Relaxed structures from a DFT study of a free-standing (011) film of 6 cation layers cut from polar orthorhombic (Pca21) ZrO2; polar axis c, with 1 × (OH⁻ added on the positive face and H⁺ added on the negative face) per 38 Å² cell

They can include metastable forms, forms that only their symmetry keeps from distorting, and reference structures, such as a clean host or a free molecule. Many lattices were held, and may come from another functional. Learned potentials proposed many of the starting structures, and made any amorphous part.

A film (2 H, 25 O and 12 Zr atoms), relaxed in r2SCAN+rVV10:
39
Lattice="5.2732 0 0 0 7.1749 0 0 0 26.4" pbc="T T F"
H 4.781 7.135 7.024
O 5.182 6.74 7.798
O 4.034 1.731 9.561
O 1.318 1.815 9.638
Zr 0.101 0.13 9.662
O 0.879 5.284 10.048
Zr 0.006 3.401 10.147
O 3.56 4.439 10.082
Zr 2.758 1.658 11.184
O 3.964 6.972 11.226
Zr 2.462 5.382 11.41
O 1.326 0.13 11.555
O 1.627 3.38 11.819
O 4.453 2.703 11.898
O 3.888 5.156 13.093
Zr 5.07 7.071 13.154
O 3.245 0.918 13.427
Zr 0.161 3.616 13.438
O 1.253 5.454 13.366
O 0.664 1.558 13.97
O 3.994 3.332 14.919
Zr 2.805 5.294 14.946
Zr 2.437 1.671 15.088
O 1.396 3.639 15.209
O 4.578 6.433 15.239
O 1.916 6.901 15.792
O 3.823 1.562 16.737
Zr 5.087 3.391 16.749
O 1.195 1.802 17.01
O 3.341 4.629 16.951
Zr 0.062 7.106 17.091
O 0.672 5.097 17.494
Zr 2.702 1.565 18.498
Zr 2.401 5.267 18.556
O 3.89 6.863 18.574
O 4.61 2.758 18.768
O 1.427 7.163 18.836
O 2.084 3.387 19.304
H 0.075 2.921 19.376

A film (2 H, 25 O and 12 Zr atoms), relaxed in r2SCAN+rVV10:
39
Lattice="5.2732 0 0 0 7.1749 0 0 0 26.2" pbc="T T F"
H 0.247 6.183 6.984
O 5.209 6.817 7.628
O 4.048 1.753 9.414
Zr 0.12 0.152 9.495
O 1.337 1.836 9.477
O 3.577 4.459 9.913
O 0.898 5.289 9.867
Zr 0.019 3.409 9.995
Zr 2.769 1.668 11.026
O 3.968 6.983 11.061
Zr 2.472 5.392 11.24
O 1.32 0.138 11.375
O 4.454 2.721 11.746
O 1.633 3.394 11.66
O 3.895 5.17 12.93
Zr 5.073 7.082 12.989
O 1.26 5.472 13.204
O 3.245 0.925 13.262
Zr 0.167 3.633 13.279
O 0.669 1.569 13.806
O 3.999 3.344 14.757
Zr 2.81 5.308 14.783
Zr 2.442 1.682 14.926
O 1.402 3.652 15.048
O 4.583 6.447 15.077
O 1.922 6.914 15.632
O 3.827 1.575 16.576
Zr 5.091 3.402 16.588
O 1.2 1.815 16.848
O 3.345 4.64 16.789
Zr 0.067 7.119 16.929
O 0.675 5.109 17.333
Zr 2.706 1.578 18.338
Zr 2.405 5.28 18.393
O 3.893 6.875 18.41
O 4.614 2.769 18.607
O 1.431 0.001 18.675
O 2.088 3.4 19.144
H 0.079 2.934 19.216

A film (2 H, 25 O and 12 Zr atoms), relaxed in r2SCAN+rVV10:
39
Lattice="5.2732 0 0 0 7.1749 0 0 0 26.3" pbc="T T F"
H 0.318 6.201 6.988
O 5.266 6.835 7.626
O 4.076 1.763 9.417
Zr 0.147 0.168 9.495
O 1.364 1.854 9.478
O 3.593 4.454 9.92
O 0.914 5.299 9.869
Zr 0.044 3.418 10.009
Zr 2.793 1.685 11.026
O 3.987 6.991 11.058
Zr 2.489 5.401 11.235
O 1.342 0.154 11.372
O 1.651 3.404 11.67
O 4.481 2.721 11.758
O 3.91 5.17 12.919
Zr 5.094 7.094 12.976
O 1.276 5.488 13.192
O 3.263 0.938 13.266
Zr 0.18 3.645 13.303
O 0.68 1.575 13.812
O 4.015 3.367 14.791
Zr 2.827 5.313 14.758
Zr 2.455 1.723 14.909
O 1.441 3.66 15.03
O 4.629 6.424 15.048
O 1.943 6.941 15.619
O 3.9 1.497 16.505
Zr 5.052 3.401 16.686
O 3.365 4.747 16.769
O 1.254 1.848 16.91
Zr 0.159 7.095 16.86
O 0.75 5.1 17.339
Zr 2.861 1.539 18.285
Zr 2.481 5.337 18.403
O 3.978 6.907 18.419
O 4.377 2.93 18.557
O 1.509 7.12 18.662
H 0.921 3.287 19.312
O 1.894 3.401 19.258
